Relaxed structures from a DFT study of the reaction Br* + H* → HBr(g) (recombinative desorption) at neighbouring atoms of two dimers in one row (Si-Br and Si-H) on otherwise clean Si(001)-2×1

They can include metastable forms and reference structures, such as a clean host or a free molecule. Learned potentials proposed many of the starting structures, and made any amorphous part.

A slab (H32Si112), relaxed in r2SCAN+rVV10 with the first 64 atoms held:
144
Lattice="15.3748 0 0 0 15.3748 0 0 0 25" pbc="T T F"
H 1.922 0.789 6
H 5.766 0.789 6
H 9.609 0.789 6
H 13.453 0.789 6
H 1.922 3.055 6
H 5.766 3.055 6
H 9.609 3.055 6
H 13.453 3.055 6
H 1.922 4.633 6
H 5.766 4.633 6
H 9.609 4.633 6
H 13.453 4.633 6
H 1.922 6.899 6
H 5.766 6.899 6
H 9.609 6.899 6
H 13.453 6.899 6
H 1.922 8.476 6
H 5.766 8.476 6
H 9.609 8.476 6
H 13.453 8.476 6
H 1.922 10.742 6
H 5.766 10.742 6
H 9.609 10.742 6
H 13.453 10.742 6
H 1.922 12.32 6
H 5.766 12.32 6
H 9.609 12.32 6
H 13.453 12.32 6
H 1.922 14.586 6
H 5.766 14.586 6
H 9.609 14.586 6
H 13.453 14.586 6
Si 1.922 1.922 6.968
Si 5.766 1.922 6.968
Si 9.609 1.922 6.968
Si 13.453 1.922 6.968
Si 1.922 5.766 6.968
Si 5.766 5.766 6.968
Si 9.609 5.766 6.968
Si 13.453 5.766 6.968
Si 1.922 9.609 6.968
Si 5.766 9.609 6.968
Si 9.609 9.609 6.968
Si 13.453 9.609 6.968
Si 1.922 13.453 6.968
Si 5.766 13.453 6.968
Si 9.609 13.453 6.968
Si 13.453 13.453 6.968
Si 0 1.922 8.327
Si 3.844 1.922 8.327
Si 7.687 1.922 8.327
Si 11.531 1.922 8.327
Si 0 5.766 8.327
Si 3.844 5.766 8.327
Si 7.687 5.766 8.327
Si 11.531 5.766 8.327
Si 0 9.609 8.327
Si 3.844 9.609 8.327
Si 7.687 9.609 8.327
Si 11.531 9.609 8.327
Si 0 13.453 8.327
Si 3.844 13.453 8.327
Si 7.687 13.453 8.327
Si 11.531 13.453 8.327
Si 3.86 0 9.687
Si 7.623 0 9.683
Si 11.545 0 9.687
Si 15.311 0 9.681
Si 3.904 3.842 9.679
Si 7.67 3.841 9.682
Si 11.591 3.843 9.683
Si 15.356 3.843 9.684
Si 3.862 7.687 9.687
Si 7.639 7.688 9.689
Si 11.552 7.687 9.686
Si 15.31 7.688 9.684
Si 3.903 11.533 9.679
Si 7.669 11.534 9.68
Si 11.59 11.531 9.683
Si 15.356 11.532 9.684
Si 1.89 -0.001 10.941
Si 9.576 0 10.945
Si 1.951 3.843 10.939
Si 9.634 3.84 10.942
Si 1.892 7.687 10.941
Si 1.951 11.532 10.938
Si 9.632 11.533 10.941
Si 9.593 7.687 10.958
Si 5.739 -0.001 11.145
Si 13.425 0 11.14
Si 5.791 3.834 11.133
Si 13.48 3.843 11.141
Si 5.746 7.687 11.139
Si 13.426 7.687 11.149
Si 5.79 11.54 11.132
Si 13.48 11.532 11.14
Si 1.922 1.922 12.266
Si 9.611 1.92 12.273
Si 1.922 5.764 12.266
Si 9.645 5.759 12.271
Si 1.922 9.61 12.266
Si 9.642 9.615 12.271
Si 1.922 13.452 12.268
Si 9.608 13.452 12.268
Si 13.456 1.92 12.548
Si 5.749 5.756 12.535
Si 5.748 9.62 12.535
Si 13.454 13.455 12.547
Si 5.767 1.921 12.555
Si 13.453 5.759 12.554
Si 13.452 9.616 12.554
Si 5.768 13.451 12.554
Si 0.108 1.815 13.803
Si 7.795 1.8 13.814
Si 3.737 2.03 13.803
Si 11.432 2.024 13.806
Si 3.734 5.654 13.804
Si 11.427 5.659 13.804
Si 7.786 5.776 13.764
Si 0.108 5.871 13.801
Si 0.107 9.504 13.801
Si 7.784 9.598 13.765
Si 3.733 9.723 13.804
Si 11.425 9.721 13.803
Si 3.737 13.345 13.804
Si 11.426 13.355 13.799
Si 0.105 13.559 13.803
Si 7.797 13.57 13.811
Si 2.851 0 14.535
Si 10.539 0.003 14.533
Si 0.993 3.843 14.538
Si 8.729 3.795 14.548
Si 2.857 7.688 14.533
Si 0.991 11.531 14.539
Si 8.735 11.576 14.546
Si 10.811 7.69 14.791
Si 8.512 7.687 14.898
Si 0.629 0 15.261
Si 3.217 3.842 15.267
Si 10.944 3.837 15.266
Si 0.634 7.687 15.256
Si 3.215 11.535 15.268
Si 10.949 11.543 15.266
Si 8.317 15.372 15.275
